Relaxed surfaces of PrCoGe2 (Cmcm)

Miller indices refer to the conventional cell with roughly a = 4.3 Å, b = 16.6 Å, c = 4.2 Å. A slab's termination, or an adsorbate's site, needn't be the most stable one. Unless it was free, the lattice is the bulk crystal's, which may come from another functional.

A (131) slab (8 Co, 16 Ge and 8 Pr atoms), relaxed in RPBE:
32
Lattice="6.0871 0 0 1.491 9.5782 0 0 0 25.205" pbc="T T F"
Co 3.795 3.328 8.308
Ge 3.683 8.635 8.335
Pr 0.842 1.982 8.529
Ge 5.516 4.826 8.625
Ge 2.095 4.875 8.609
Ge 3.896 1.013 8.687
Pr 6.819 7.712 8.885
Co 3.817 6.437 9.152
Co 0.744 4.62 10.655
Ge 5.254 0.429 10.983
Pr 3.803 3.388 11.066
Ge 2.361 6.261 11.212
Ge 5.191 6.26 11.22
Pr 3.748 9.084 11.492
Ge 0.776 2.488 11.563
Co 6.798 7.88 12.006
Co 3.757 6.062 13.199
Ge 2.2 1.876 13.642
Pr 6.806 4.859 13.713
Ge 2.106 7.682 13.993
Ge 5.363 7.683 13.985
Pr 5.26 0.977 14.139
Ge 3.809 3.936 14.223
Co 3.723 9.323 14.55
Co 6.737 7.505 16.053
Pr 3.735 6.231 16.32
Ge 5.167 3.352 16.518
Ge 2.372 9.068 16.596
Ge 5.038 9.117 16.58
Pr 2.134 2.383 16.676
Co 5.269 1.037 16.897
Ge 6.871 5.308 16.87

A (131) slab with C added as an adsorbate (1 C, 8 Co, 16 Ge and 8 Pr atoms), relaxed in RPBE with the first 21 atoms held:
33
Lattice="6.0871 0 0 1.491 9.5782 0 0 0 25.205" pbc="T T F"
Co 3.795 3.328 7.058
Ge 3.683 8.635 7.085
Pr 0.842 1.982 7.279
Ge 3.896 1.013 7.437
Ge 5.516 4.826 7.375
Ge 2.095 4.875 7.359
Pr 6.819 7.712 7.635
Co 3.817 6.437 7.902
Co 0.744 4.62 9.405
Ge 5.254 0.429 9.733
Pr 3.803 3.388 9.816
Ge 2.361 6.261 9.962
Ge 5.191 6.26 9.97
Pr 3.748 9.084 10.242
Ge 0.776 2.488 10.313
Co 6.798 7.88 10.756
Co 3.757 6.062 11.949
Ge 2.2 1.876 12.392
Pr 6.806 4.859 12.463
Ge 2.106 7.682 12.743
Ge 5.363 7.683 12.735
Pr 5.272 0.966 12.902
Ge 3.742 3.937 12.963
Co 3.715 9.355 13.347
Co 6.77 7.48 14.761
Ge 5.304 3.403 15.026
Pr 3.739 6.235 15.076
Ge 5.066 9.041 15.306
Ge 2.367 9.048 15.375
Pr 2.221 2.389 15.548
Ge 6.897 5.352 15.683
Co 5.196 1.023 15.874
C 4.478 2.405 16.597

A (131) slab with C added as an adsorbate (1 C, 8 Co, 16 Ge and 8 Pr atoms), relaxed in RPBE with the first 21 atoms held:
33
Lattice="6.0871 0 0 1.491 9.5782 0 0 0 25.205" pbc="T T F"
Co 3.795 3.328 7.058
Ge 3.683 8.635 7.085
Pr 0.842 1.982 7.279
Ge 3.896 1.013 7.437
Ge 5.516 4.826 7.375
Ge 2.095 4.875 7.359
Pr 6.819 7.712 7.635
Co 3.817 6.437 7.902
Co 0.744 4.62 9.405
Ge 5.254 0.429 9.733
Pr 3.803 3.388 9.816
Ge 2.361 6.261 9.962
Ge 5.191 6.26 9.97
Pr 3.748 9.084 10.242
Ge 0.776 2.488 10.313
Co 6.798 7.88 10.756
Co 3.757 6.062 11.949
Ge 2.2 1.876 12.392
Pr 6.806 4.859 12.463
Ge 2.106 7.682 12.743
Ge 5.363 7.683 12.735
Pr 5.236 0.99 12.871
Ge 3.765 3.889 12.97
Co 3.583 9.342 13.505
Co 7.122 7.916 14.821
Pr 4.193 6.183 15.101
C 6.219 4.432 15.16
Ge 5.174 9.192 15.242
Pr 1.939 2.61 15.443
Ge 4.933 3.081 15.59
Co 5.486 0.867 15.744
Ge 1.282 5.806 15.743
Ge 2.732 9.103 15.928
